Relaxed structures from a DFT study of one He atom in organosilicate glass (SiCOH) with CH2 as a quarter of its bridges (modelled as Si32C16O48H32)

They can include metastable forms, forms that only their symmetry keeps from distorting, and reference structures, such as a clean host or a free molecule. Many lattices were held, and may come from another functional. Learned potentials proposed many of the starting structures, and made any amorphous part.

A cell of the film with one added He (16 C, 32 H, 1 He, 48 O and 32 Si atoms), relaxed in r2SCAN+rVV10:
129
Lattice="12.4767 0.0585 -0.1955 0.0595 11.8126 0.023 -0.1961 0.0232 11.8297" pbc="T T T"
Si 1.948 10.903 0.057
H 2.285 3.841 0.158
C 2.33 2.778 0.424
C 10.297 0.249 0.507
H 7.662 8.539 0.506
H 1.288 2.469 0.595
O 0.485 11.225 0.615
Si 6.722 6.274 0.687
H 9.402 11.562 0.742
H 10.158 1.303 0.782
H 8.901 7.358 0.917
H 7.446 3.925 0.966
H 2.468 5.883 1.015
O 5.185 6.747 1.098
C 7.872 7.672 1.15
O 2.946 10.721 1.315
O 5.344 11.778 1.258
Si 11.747 11.304 1.489
C 7.172 4.736 1.653
O 4.741 3.264 1.906
O 11.407 9.751 1.91
Si 3.226 2.686 2.044
H 11.956 5.063 2.014
C 2.52 6.252 2.046
H 1.953 7.194 2.066
Si 4.03 11.542 2.186
H 8.048 4.935 2.285
Si 4.287 6.638 2.465
O 3.323 1.151 2.596
Si 5.817 4.161 2.748
Si 7.86 8.265 2.904
C 12.227 0.458 2.96
H 0.823 0.607 3.036
H 11.727 1.435 2.961
C 12.35 4.97 3.034
O 2.379 3.565 3.116
O 9.262 9 3.246
O 6.644 9.313 3.176
Si 1.746 5.076 3.258
O 4.985 5.441 3.348
O 4.343 8.015 3.329
Si 10.872 9.08 3.292
H 12.138 3.938 3.359
O 11.532 7.618 3.495
O 4.416 10.673 3.476
Si 5.172 9.292 3.859
O 6.439 3.288 3.958
O 7.654 7.059 3.989
H 9.044 1.968 4.087
Si 11.463 6.131 4.184
O 9.871 5.736 4.348
O 11.303 10.037 4.513
H 9.786 3.46 4.64
O 2.168 5.657 4.72
Si 12.033 11.494 4.654
C 9.121 2.649 4.951
Si 8.552 6.311 5.125
Si 7.414 3.329 5.263
O 10.987 0.641 5.488
He 3.91 1.52 5.486
O 5.252 9.249 5.479
H 1.566 10.204 5.511
H 1.784 0.136 5.622
C 1.109 11.153 5.816
C 7.522 5.031 5.947
C 12.204 6.073 5.892
H 6.508 5.447 6.025
Si 9.874 1.532 6.229
Si 1.527 5.554 6.215
O 6.665 2.356 6.347
H 12.075 7.077 6.321
O 9.072 7.341 6.282
O 6.238 11.562 6.303
H 1.391 3.07 6.395
H 11.585 5.401 6.504
H 3 3.727 6.656
Si 6.043 9.999 6.669
O 8.631 0.613 6.757
O 7.503 9.333 6.848
C 1.938 3.87 6.913
Si 7.049 0.927 6.969
H 7.904 4.935 6.974
O 2.285 6.663 7.137
H 5.017 6.932 7.275
O 10.613 2.223 7.522
Si 8.461 8.214 7.51
O 11.65 10.494 7.592
Si 0.643 11.144 7.586
O 0.458 0.887 8.032
H 5.067 5.324 7.979
O 5.214 9.869 8.065
C 4.885 6.382 8.222
O 9.688 8.87 8.315
Si 11.872 1.957 8.529
O 7.587 7.28 8.509
O 1.68 10.315 8.527
O 6.723 0.986 8.558
Si 3.074 6.607 8.571
H -0.082 7.485 8.589
Si 1.726 3.708 8.744
Si 11.077 9.544 8.788
O 0.142 3.314 9.014
O 2.831 8.057 9.27
O 2.62 2.499 9.398
Si 6.224 6.952 9.382
C -0.094 8.24 9.386
Si 1.578 9.042 9.541
C 2.239 5.289 9.602
Si 5.738 9.854 9.607
O 7.274 10.436 9.62
O 9.02 0.591 9.737
Si 7.48 0.224 9.768
O 11.433 1.313 9.956
H 1.345 5.773 10.023
H 12.143 7.783 10.129
O 5.765 8.341 10.134
O 10.838 10.49 10.096
Si 10.389 0.195 10.517
H 2.888 5.048 10.454
H 7.619 5.358 10.579
O 4.9 10.819 10.609
H 5.94 4.88 10.654
C 6.604 5.756 10.727
Si 2.801 1.807 10.847
O 2.117 0.337 10.9
O 4.397 1.585 11.062
O 1.743 9.552 11.068
O 6.823 0.658 11.19
Si 5.272 0.306 11.493

A cell of the film with one added He (16 C, 32 H, 1 He, 48 O and 32 Si atoms), relaxed in r2SCAN+rVV10:
129
Lattice="12.4767 0.0585 -0.1955 0.0595 11.8126 0.023 -0.1961 0.0232 11.8297" pbc="T T T"
Si 1.962 10.902 0.046
H 2.296 3.838 0.148
C 2.339 2.775 0.414
C 10.31 0.246 0.495
H 7.675 8.535 0.495
H 1.297 2.467 0.584
O 0.499 11.221 0.606
Si 6.734 6.271 0.678
H 9.416 11.558 0.73
H 10.171 1.299 0.771
H 8.914 7.355 0.908
H 7.463 3.923 0.962
H 2.478 5.887 1.004
O 5.198 6.745 1.09
C 7.884 7.669 1.139
O 5.361 11.778 1.245
O 2.962 10.728 1.304
Si 11.76 11.301 1.477
C 7.186 4.735 1.646
O 4.749 3.272 1.886
O 11.421 9.748 1.899
Si 3.237 2.688 2.032
H 11.965 5.066 2.004
C 2.531 6.252 2.037
H 1.964 7.194 2.061
Si 4.048 11.545 2.176
H 8.058 4.936 2.281
Si 4.299 6.637 2.456
O 3.342 1.154 2.589
Si 5.826 4.16 2.736
C 12.238 0.456 2.949
H 11.73 1.43 2.949
Si 7.872 8.265 2.892
H 0.833 0.613 3.026
C 12.361 4.97 3.024
O 2.39 3.565 3.105
Si 1.756 5.076 3.248
O 9.273 9.003 3.232
O 6.655 9.312 3.163
H 12.148 3.938 3.346
O 4.997 5.441 3.339
O 4.353 8.015 3.317
Si 10.882 9.079 3.28
O 11.539 7.616 3.486
O 4.431 10.674 3.466
Si 5.184 9.291 3.848
O 6.443 3.28 3.945
O 7.668 7.059 3.978
H 9.049 1.958 4.074
Si 11.472 6.129 4.175
O 9.882 5.731 4.34
O 11.31 10.038 4.501
H 9.792 3.454 4.617
Si 12.045 11.492 4.643
O 2.178 5.657 4.71
C 9.128 2.644 4.935
Si 8.562 6.307 5.114
Si 7.42 3.323 5.248
O 11.001 0.642 5.476
O 5.264 9.243 5.468
H 1.57 10.193 5.501
H 1.799 0.122 5.608
He 3.885 1.501 5.635
C 1.118 11.145 5.805
C 7.527 5.027 5.931
C 12.214 6.075 5.883
H 6.513 5.442 6.005
Si 9.885 1.531 6.214
Si 1.537 5.554 6.205
O 6.676 2.35 6.335
H 12.087 7.08 6.31
O 9.082 7.332 6.276
O 6.255 11.555 6.283
H 1.4 3.071 6.386
H 11.595 5.405 6.497
H 3.008 3.728 6.647
O 8.645 0.608 6.741
Si 6.055 9.994 6.657
O 7.515 9.326 6.84
C 1.946 3.871 6.904
Si 7.063 0.92 6.952
H 7.904 4.93 6.96
O 2.297 6.663 7.126
H 5.03 6.926 7.266
O 10.622 2.223 7.508
Si 8.473 8.207 7.502
O 11.66 10.491 7.582
Si 0.653 11.141 7.575
O 0.467 0.886 8.016
H 5.076 5.319 7.97
O 5.226 9.87 8.054
C 4.896 6.377 8.213
O 9.7 8.863 8.306
O 6.737 0.975 8.541
Si 11.881 1.956 8.515
O 7.598 7.273 8.503
O 1.689 10.315 8.518
Si 3.085 6.606 8.561
H -0.067 7.483 8.579
Si 1.733 3.708 8.734
Si 11.089 9.539 8.778
O 0.15 3.312 9.004
O 2.843 8.056 9.258
O 2.628 2.5 9.389
Si 6.234 6.947 9.373
C -0.08 8.237 9.377
Si 1.591 9.042 9.532
C 2.247 5.289 9.592
Si 5.749 9.85 9.596
O 7.287 10.429 9.612
O 9.033 0.583 9.724
Si 7.493 0.218 9.754
O 11.444 1.308 9.942
H 1.353 5.774 10.013
H 12.157 7.78 10.12
O 5.773 8.337 10.122
O 10.851 10.485 10.087
H 2.896 5.048 10.444
Si 10.401 0.19 10.505
H 5.943 4.878 10.648
H 7.624 5.348 10.569
O 4.912 10.817 10.598
C 6.612 5.751 10.719
Si 2.81 1.806 10.837
O 2.126 0.337 10.886
O 4.407 1.583 11.05
O 1.759 9.55 11.059
O 6.835 0.658 11.174
Si 5.284 0.305 11.479

A cell of the film with one added He (16 C, 32 H, 1 He, 48 O and 32 Si atoms), relaxed in r2SCAN+rVV10:
129
Lattice="12.4767 0.0585 -0.1955 0.0595 11.8126 0.023 -0.1961 0.0232 11.8297" pbc="T T T"
Si 1.927 10.909 0.067
H 2.27 3.846 0.171
C 2.314 2.783 0.437
C 10.273 0.254 0.517
H 7.65 8.544 0.51
H 1.272 2.474 0.609
O 0.461 11.229 0.619
Si 6.709 6.28 0.691
H 10.132 1.307 0.794
H 9.379 11.565 0.752
H 8.89 7.364 0.921
H 7.435 3.93 0.968
H 2.453 5.889 1.022
O 5.173 6.752 1.104
C 7.86 7.677 1.154
O 2.919 10.733 1.331
O 5.319 11.784 1.259
Si 11.726 11.31 1.496
C 7.16 4.741 1.654
O 4.727 3.271 1.91
O 11.387 9.757 1.918
H 11.94 5.07 2.021
Si 3.212 2.692 2.055
C 2.506 6.257 2.053
H 1.941 7.199 2.074
Si 4.011 11.55 2.196
H 8.035 4.94 2.287
Si 4.275 6.641 2.471
O 3.311 1.16 2.615
Si 5.806 4.166 2.75
Si 7.845 8.271 2.908
C 12.211 0.464 2.966
H 0.807 0.611 3.041
H 11.712 1.442 2.966
C 12.334 4.977 3.041
O 2.366 3.572 3.126
O 6.627 9.316 3.177
He 7.533 0.251 3.289
Si 1.73 5.083 3.266
O 4.327 8.018 3.335
O 9.246 9.008 3.256
Si 10.856 9.087 3.301
H 12.122 3.946 3.366
O 4.974 5.445 3.352
O 11.518 7.626 3.503
O 4.403 10.677 3.482
Si 5.157 9.295 3.864
O 6.433 3.292 3.958
O 7.636 7.065 3.992
H 9.068 2.024 4.084
Si 11.447 6.139 4.191
O 9.854 5.749 4.354
O 11.288 10.046 4.52
H 9.78 3.503 4.7
O 2.151 5.663 4.728
Si 12.016 11.504 4.662
C 9.116 2.676 4.97
Si 8.533 6.322 5.13
Si 7.4 3.339 5.268
O 10.969 0.651 5.494
O 5.238 9.251 5.484
H 1.551 10.22 5.519
H 1.768 0.151 5.636
C 1.092 11.167 5.827
C 12.185 6.078 5.899
C 7.501 5.043 5.952
H 6.487 5.459 6.026
Si 9.855 1.54 6.237
Si 1.508 5.558 6.222
O 6.646 2.364 6.348
H 12.056 7.08 6.331
O 9.051 7.353 6.287
O 6.215 11.572 6.301
H 1.356 3.076 6.406
H 11.566 5.404 6.509
H 2.973 3.718 6.659
Si 6.024 10.008 6.672
O 8.61 0.619 6.755
C 1.913 3.872 6.92
O 7.487 9.35 6.855
Si 7.029 0.934 6.968
H 7.879 4.947 6.981
O 2.265 6.667 7.146
H 4.995 6.934 7.281
O 10.591 2.224 7.536
Si 8.442 8.226 7.515
O 11.632 10.497 7.598
Si 0.624 11.15 7.597
O 0.435 0.891 8.049
H 5.047 5.327 7.987
O 5.194 9.88 8.068
C 4.865 6.386 8.229
O 9.669 8.876 8.323
Si 11.849 1.963 8.543
O 7.564 7.291 8.511
O 1.661 10.32 8.537
O 6.705 0.992 8.559
Si 3.054 6.611 8.58
H -0.101 7.491 8.602
Si 1.703 3.713 8.752
Si 11.058 9.551 8.796
O 0.119 3.321 9.024
O 2.81 8.061 9.279
O 2.595 2.504 9.407
Si 6.203 6.96 9.386
C -0.113 8.247 9.398
C 2.217 5.293 9.61
Si 1.559 9.048 9.552
Si 5.717 9.861 9.61
O 7.253 10.443 9.625
O 9 0.596 9.744
Si 7.46 0.231 9.771
O 11.411 1.323 9.972
H 1.323 5.778 10.03
H 12.123 7.791 10.142
O 5.741 8.349 10.137
O 10.82 10.499 10.103
Si 10.367 0.201 10.527
H 2.865 5.051 10.463
H 7.603 5.367 10.579
O 4.878 10.827 10.611
H 5.925 4.889 10.658
C 6.589 5.764 10.73
O 2.098 0.344 10.911
Si 2.781 1.814 10.857
O 4.378 1.594 11.065
O 1.729 9.558 11.079
O 6.802 0.664 11.193
Si 5.25 0.313 11.496

A cell of the film with one added He (16 C, 32 H, 1 He, 48 O and 32 Si atoms), relaxed in r2SCAN+rVV10:
129
Lattice="12.0024 0.1335 0.069 0.1336 11.9619 -0.0575 0.0689 -0.0571 11.9627" pbc="T T T"
H 1.141 5.506 0.099
Si 3.197 9.645 0.084
H 7.181 0.164 0.152
H 4.367 7.596 0.387
C 4.733 8.638 0.353
O 10.416 10.001 0.444
O 5.25 2.77 0.62
C 8.25 11.788 0.555
H 8.769 0.708 0.697
O 6.345 5.018 1.459
Si 10.42 6.492 1.521
O 7.114 7.539 1.457
O 2.353 9.822 1.471
H 9.095 4.464 1.713
Si 5.94 8.659 1.752
Si 5.695 3.6 1.914
O 11.885 5.99 2.029
Si 10.453 9.576 1.998
O 10.233 7.985 2.129
O 6.646 10.084 2.071
C 9.076 5.447 2.2
Si 7.352 6.087 2.173
Si 7.907 11.112 2.233
O 11.887 10.011 2.585
O 6.799 2.738 2.706
Si 1.411 9.383 2.72
O 2.308 5.354 2.796
O 9.234 10.32 2.771
O 4.429 3.837 2.875
O 1.401 7.786 2.967
Si 0.971 6.226 3.113
O 5.161 8.168 3.108
H 9.29 5.285 3.265
O 7.431 0.276 3.399
O 6.867 6.262 3.735
H 4.209 11.789 3.689
Si 3.472 4.768 3.777
Si 7.171 1.785 3.962
O 1.937 10.131 4.042
H 9.173 3.124 4.054
Si 5.538 7.05 4.23
H 5.287 10.508 4.196
O 4.319 6.011 4.406
H 11.442 5.138 4.548
C 4.533 11.21 4.568
H 2.225 2.938 4.735
C 8.623 2.537 4.8
C 0.247 5.701 4.752
O 5.891 1.657 4.966
H 9.301 1.719 5.084
C 2.682 3.85 5.146
Si 3.054 10.29 5.188
H 11.773 6.684 5.329
O 5.845 7.764 5.652
O 3.449 8.806 5.73
Si 5.167 0.46 5.782
H 3.424 3.522 5.885
Si 1.346 4.828 5.98
H 9.643 5.629 6.012
H 7.909 5.889 6.169
Si 8.495 3.474 6.439
O 2.389 11.11 6.43
C 8.753 5.314 6.573
O 3.999 1.12 6.721
Si 4.691 8.319 6.653
O 6.385 11.738 6.747
O 1.976 5.99 6.917
H 11.064 0.271 7.004
O 0.503 3.809 6.95
H 6.106 3.606 7.143
O 9.791 2.872 7.247
H 9.506 11.859 7.28
Si 2.709 0.401 7.406
O 1.47 1.415 7.43
H 6.771 1.984 7.374
C 6.998 3.052 7.465
O 4.223 7.134 7.626
O 5.178 9.558 7.552
C 10.325 0.185 7.812
O 7.736 9.909 8.043
Si 6.309 10.646 7.956
Si 0.866 2.744 8.119
Si 2.729 6.75 8.109
H 11.342 6.251 8.234
Si 8.958 5.855 8.371
O 8.396 7.386 8.43
H 1.198 10.571 8.445
Si 10.097 1.9 8.512
O 1.893 8.074 8.495
O 10.197 9.353 8.537
O 3.211 11.839 8.833
H 10.944 4.691 8.894
Si 8.677 8.897 8.902
C 10.716 5.76 8.998
Si 10.846 10.808 8.965
O 11.562 2.455 9.052
O 1.994 3.356 9.093
Si 7.407 3.396 9.234
O 8.011 4.918 9.333
C 0.6 10.377 9.341
O 2.907 5.822 9.401
C 5.921 11.391 9.602
H 6.426 0.319 9.754
C 8.748 2.202 9.788
Si 1.198 8.704 9.835
H 8.319 1.235 10.069
O 6.049 3.296 10.146
H 0.9 11.129 10.081
Si 4.218 11.912 10.108
Si 2.342 4.522 10.176
O 10.014 11.337 10.284
He 5.739 6.316 10.37
O 12.077 7.801 10.439
H 6.299 10.687 10.354
O 4.142 1.492 10.627
Si 11.5 6.284 10.607
H 9.218 2.588 10.704
C 8.382 9.067 10.726
H 7.309 9.038 10.934
O 2.331 8.781 11.002
Si 4.788 2.896 11.068
O 3.603 3.996 11.061
C 0.849 4.981 11.136
H 8.79 8.165 11.202
H 5.355 8.624 11.367
O 3.64 11.024 11.351
H 0.35 4.056 11.462
Si 9.271 10.521 11.472
O 10.433 6.376 11.863

A cell of the film with one added He (16 C, 32 H, 1 He, 48 O and 32 Si atoms), relaxed in r2SCAN+rVV10:
129
Lattice="12.0024 0.1335 0.069 0.1336 11.9619 -0.0575 0.0689 -0.0571 11.9627" pbc="T T T"
H 1.144 5.511 0.092
Si 3.199 9.635 0.082
H 7.185 0.17 0.151
C 4.737 8.629 0.346
H 4.372 7.587 0.388
O 10.422 10.01 0.443
O 5.249 2.773 0.624
C 8.254 11.796 0.555
H 8.771 0.717 0.698
O 6.355 5.019 1.456
Si 10.425 6.497 1.519
O 7.123 7.541 1.456
O 2.361 9.809 1.472
H 9.104 4.466 1.719
Si 5.946 8.659 1.746
Si 5.699 3.605 1.915
O 11.893 5.999 2.022
Si 10.457 9.581 1.996
O 10.236 7.99 2.124
O 6.649 10.087 2.062
C 9.083 5.451 2.203
Si 7.359 6.089 2.172
Si 7.909 11.116 2.23
O 11.891 10.014 2.585
O 6.801 2.74 2.707
Si 1.414 9.384 2.724
O 2.312 5.359 2.798
O 9.236 10.323 2.769
O 4.435 3.847 2.877
O 1.398 7.789 2.987
Si 0.972 6.226 3.115
O 5.166 8.172 3.102
H 9.297 5.293 3.27
O 7.431 0.277 3.399
O 6.87 6.265 3.734
H 4.217 11.79 3.688
Si 3.476 4.775 3.779
Si 7.172 1.787 3.963
O 1.944 10.144 4.037
H 9.175 3.127 4.056
Si 5.542 7.055 4.227
H 5.294 10.511 4.199
O 4.321 6.019 4.408
H 11.455 5.102 4.528
C 4.539 11.213 4.568
H 2.235 2.941 4.74
C 0.241 5.683 4.744
C 8.624 2.539 4.802
O 5.894 1.66 4.968
H 9.302 1.721 5.087
C 2.688 3.856 5.149
Si 3.058 10.294 5.186
H 11.741 6.653 5.315
O 5.85 7.774 5.647
O 3.448 8.807 5.724
Si 5.17 0.463 5.784
H 3.431 3.532 5.89
Si 1.345 4.829 5.979
H 9.638 5.636 6.02
H 7.902 5.89 6.174
He 12.133 9.043 6.193
Si 8.495 3.476 6.44
O 2.394 11.111 6.431
C 8.747 5.317 6.578
Si 4.691 8.321 6.647
O 4.001 1.122 6.723
O 6.386 11.739 6.749
O 1.964 6.002 6.909
H 11.061 0.273 7.001
O 0.505 3.811 6.954
H 6.106 3.606 7.143
O 9.792 2.875 7.247
H 9.504 11.859 7.28
Si 2.71 0.403 7.406
O 1.469 1.415 7.423
H 6.772 1.985 7.377
C 6.997 3.053 7.466
O 4.223 7.131 7.614
O 5.173 9.559 7.551
C 10.324 0.186 7.81
O 7.732 9.909 8.046
Si 6.306 10.646 7.957
Si 0.867 2.742 8.119
Si 2.73 6.75 8.101
H 11.332 6.247 8.232
Si 8.949 5.856 8.377
O 8.393 7.389 8.439
H 1.196 10.563 8.435
Si 10.097 1.902 8.511
O 1.902 8.076 8.498
O 10.194 9.355 8.54
O 3.207 11.846 8.836
H 10.936 4.688 8.893
Si 8.674 8.9 8.908
C 10.709 5.756 8.999
Si 10.847 10.81 8.964
O 11.563 2.452 9.051
O 1.996 3.347 9.095
Si 7.403 3.398 9.235
O 7.997 4.924 9.339
C 0.602 10.375 9.335
O 2.911 5.813 9.387
C 5.917 11.389 9.603
H 6.424 0.316 9.758
C 8.748 2.206 9.787
Si 1.199 8.703 9.833
H 8.318 1.238 10.067
O 6.046 3.29 10.146
H 0.906 11.131 10.07
Si 4.214 11.912 10.111
Si 2.344 4.519 10.171
O 10.019 11.343 10.283
O 12.074 7.8 10.429
H 6.292 10.683 10.353
O 4.14 1.488 10.64
Si 11.499 6.283 10.603
H 9.218 2.589 10.704
C 8.385 9.075 10.731
H 7.314 9.044 10.946
O 2.327 8.774 11.005
Si 4.786 2.895 11.073
O 3.602 3.995 11.062
C 0.851 4.984 11.13
H 8.798 8.174 11.206
O 3.638 11.016 11.35
H 5.358 8.609 11.358
H 0.354 4.058 11.459
Si 9.276 10.53 11.473
O 10.434 6.377 11.861

A cell of the film with one added He (16 C, 32 H, 1 He, 48 O and 32 Si atoms), relaxed in r2SCAN+rVV10:
129
Lattice="12.0024 0.1335 0.069 0.1336 11.9619 -0.0575 0.0689 -0.0571 11.9627" pbc="T T T"
H 7.179 0.161 0.146
H 1.135 5.512 0.093
Si 3.201 9.634 0.078
C 4.735 8.621 0.346
H 4.366 7.58 0.389
O 10.415 9.997 0.434
C 8.248 11.787 0.549
O 5.248 2.774 0.62
H 8.765 0.708 0.691
O 6.35 5.017 1.467
Si 10.424 6.488 1.521
O 7.122 7.536 1.46
O 2.363 9.813 1.469
H 9.1 4.459 1.725
Si 5.942 8.652 1.746
Si 5.699 3.599 1.916
O 11.889 5.984 2.028
Si 10.455 9.573 1.989
O 10.238 7.982 2.125
O 6.645 10.081 2.061
C 9.081 5.444 2.206
Si 7.359 6.085 2.179
Si 7.906 11.108 2.226
O 11.891 10.006 2.573
O 6.805 2.732 2.7
Si 1.415 9.377 2.715
O 2.313 5.349 2.8
O 9.235 10.317 2.761
O 4.437 3.835 2.883
O 1.404 7.78 2.964
Si 0.975 6.221 3.112
O 5.165 8.165 3.104
H 9.297 5.288 3.272
O 7.431 0.269 3.397
O 6.874 6.265 3.742
H 4.203 11.788 3.684
Si 3.478 4.767 3.781
Si 7.171 1.779 3.958
O 1.935 10.127 4.039
H 9.173 3.117 4.055
Si 5.542 7.051 4.232
H 5.283 10.508 4.191
O 4.325 6.01 4.41
H 11.442 5.14 4.551
C 4.528 11.21 4.563
H 2.227 2.939 4.737
C 8.62 2.532 4.801
C 0.25 5.701 4.753
O 5.887 1.657 4.957
H 9.298 1.714 5.089
C 2.685 3.85 5.15
He 8.946 8.467 5.231
Si 3.051 10.289 5.186
H 11.778 6.686 5.327
O 5.846 7.77 5.652
O 3.447 8.806 5.729
Si 5.163 0.461 5.776
H 3.426 3.519 5.89
Si 1.348 4.828 5.981
H 9.635 5.631 6.006
H 7.902 5.891 6.161
Si 8.489 3.475 6.435
O 2.385 11.111 6.427
C 8.745 5.315 6.566
O 3.995 1.12 6.716
Si 4.691 8.323 6.652
O 6.384 11.743 6.739
O 0.502 3.809 6.949
O 1.979 5.989 6.919
H 11.061 0.283 7.001
H 6.1 3.61 7.137
O 9.787 2.88 7.247
H 9.504 11.867 7.277
Si 2.707 0.401 7.405
O 1.467 1.415 7.433
H 6.763 1.988 7.372
C 6.99 3.055 7.461
O 5.176 9.565 7.549
O 4.224 7.14 7.627
C 10.322 0.194 7.809
Si 6.31 10.652 7.949
O 7.736 9.916 8.033
Si 0.864 2.745 8.119
Si 2.732 6.752 8.11
H 11.332 6.245 8.23
Si 8.947 5.859 8.364
O 8.395 7.394 8.414
H 1.197 10.571 8.44
Si 10.092 1.909 8.512
O 1.891 8.074 8.493
O 10.197 9.36 8.526
O 3.213 11.84 8.831
H 10.929 4.689 8.895
Si 8.677 8.903 8.891
C 10.704 5.759 8.996
Si 10.845 10.815 8.96
O 11.558 2.461 9.052
O 1.993 3.358 9.091
Si 7.396 3.405 9.229
O 7.989 4.932 9.325
C 0.599 10.379 9.337
O 2.912 5.824 9.402
C 5.925 11.396 9.596
H 6.427 0.326 9.748
C 8.742 2.215 9.786
Si 1.193 8.705 9.831
H 8.313 1.248 10.07
O 6.039 3.299 10.142
H 0.899 11.132 10.076
Si 4.22 11.911 10.106
Si 2.341 4.524 10.174
H 6.304 10.692 10.346
O 10.011 11.341 10.278
O 12.067 7.803 10.429
O 4.141 1.488 10.634
Si 11.493 6.285 10.602
H 9.212 2.603 10.702
C 8.381 9.069 10.715
H 7.309 9.039 10.923
O 2.324 8.778 11
Si 4.783 2.896 11.07
O 3.595 3.993 11.065
C 0.845 4.986 11.13
H 8.79 8.166 11.19
O 3.649 11.012 11.345
H 5.357 8.599 11.359
H 0.347 4.06 11.456
Si 9.27 10.521 11.465
O 10.432 6.373 11.863

A cell of the film with one added He (16 C, 32 H, 1 He, 48 O and 32 Si atoms), relaxed in r2SCAN+rVV10:
129
Lattice="12.0024 0.1335 0.069 0.1336 11.9619 -0.0575 0.0689 -0.0571 11.9627" pbc="T T T"
H 7.181 0.16 0.149
H 1.149 5.513 0.095
Si 3.203 9.636 0.082
H 4.368 7.583 0.394
C 4.737 8.624 0.351
O 10.419 10 0.442
O 5.258 2.769 0.622
C 8.251 11.786 0.553
H 8.767 0.708 0.695
O 6.351 5.019 1.462
Si 10.426 6.489 1.524
O 7.124 7.539 1.462
O 2.361 9.818 1.47
He 2.459 1.417 1.712
H 9.101 4.461 1.722
Si 5.944 8.654 1.751
Si 5.702 3.601 1.916
O 11.891 5.987 2.031
Si 10.457 9.575 1.996
O 10.241 7.984 2.128
O 6.646 10.083 2.069
C 9.082 5.445 2.205
Si 7.359 6.086 2.177
Si 7.908 11.11 2.231
O 11.891 10.012 2.581
O 6.807 2.74 2.708
Si 1.415 9.383 2.719
O 2.314 5.356 2.798
O 9.235 10.316 2.769
O 4.435 3.837 2.876
O 1.402 7.786 2.967
Si 0.976 6.225 3.115
O 5.165 8.164 3.107
H 9.296 5.287 3.272
O 7.433 0.274 3.397
O 6.873 6.261 3.739
H 4.207 11.792 3.69
Si 3.477 4.767 3.778
Si 7.175 1.783 3.962
O 1.941 10.132 4.041
H 9.182 3.116 4.057
Si 5.542 7.048 4.232
H 5.289 10.511 4.189
O 4.324 6.008 4.411
H 11.442 5.144 4.552
C 4.535 11.211 4.566
H 2.221 2.938 4.727
C 8.627 2.532 4.803
C 0.252 5.702 4.755
O 5.893 1.657 4.963
H 9.303 1.712 5.091
C 2.683 3.846 5.143
Si 3.058 10.29 5.187
H 11.783 6.687 5.332
O 5.849 7.766 5.652
O 3.452 8.806 5.728
Si 5.171 0.46 5.78
H 3.423 3.51 5.882
Si 1.351 4.827 5.98
H 9.647 5.628 6.015
H 7.912 5.887 6.168
Si 8.499 3.472 6.439
O 2.393 11.109 6.43
C 8.755 5.312 6.573
O 4.004 1.118 6.722
Si 4.695 8.32 6.652
O 6.392 11.74 6.743
O 1.989 5.989 6.912
H 11.068 0.274 7.005
O 0.508 3.812 6.956
H 6.11 3.607 7.141
O 9.796 2.872 7.248
H 9.51 11.859 7.282
Si 2.712 0.4 7.407
O 1.473 1.415 7.427
H 6.773 1.984 7.375
C 7 3.052 7.465
O 5.181 9.563 7.547
O 4.228 7.139 7.629
C 10.329 0.186 7.813
O 7.74 9.91 8.04
Si 6.315 10.648 7.952
Si 0.87 2.742 8.121
Si 2.737 6.746 8.109
H 11.341 6.242 8.236
Si 8.956 5.855 8.371
O 8.4 7.388 8.426
H 1.202 10.565 8.443
Si 10.1 1.901 8.513
O 1.892 8.064 8.499
O 10.202 9.354 8.536
O 3.213 11.842 8.835
H 10.939 4.686 8.9
Si 8.681 8.898 8.9
C 10.713 5.755 9.001
Si 10.851 10.809 8.966
O 11.566 2.453 9.053
O 1.999 3.348 9.098
Si 7.406 3.399 9.233
O 8.001 4.924 9.332
C 0.605 10.374 9.341
O 2.919 5.812 9.397
C 5.926 11.39 9.599
H 6.432 0.316 9.758
C 8.75 2.207 9.788
Si 1.199 8.699 9.836
H 8.32 1.241 10.07
O 6.048 3.293 10.145
H 0.908 11.126 10.079
Si 4.222 11.909 10.109
Si 2.348 4.518 10.177
H 6.3 10.682 10.348
O 10.017 11.337 10.283
O 12.074 7.801 10.44
O 4.147 1.485 10.637
Si 11.501 6.282 10.608
H 9.22 2.594 10.705
C 8.386 9.067 10.723
H 7.313 9.035 10.933
O 2.333 8.773 11.002
Si 4.792 2.893 11.072
O 3.604 3.99 11.068
C 0.855 4.984 11.135
H 8.797 8.165 11.198
O 3.647 11.014 11.348
H 5.359 8.602 11.363
H 0.358 4.06 11.467
Si 9.273 10.521 11.47
O 10.436 6.37 11.866
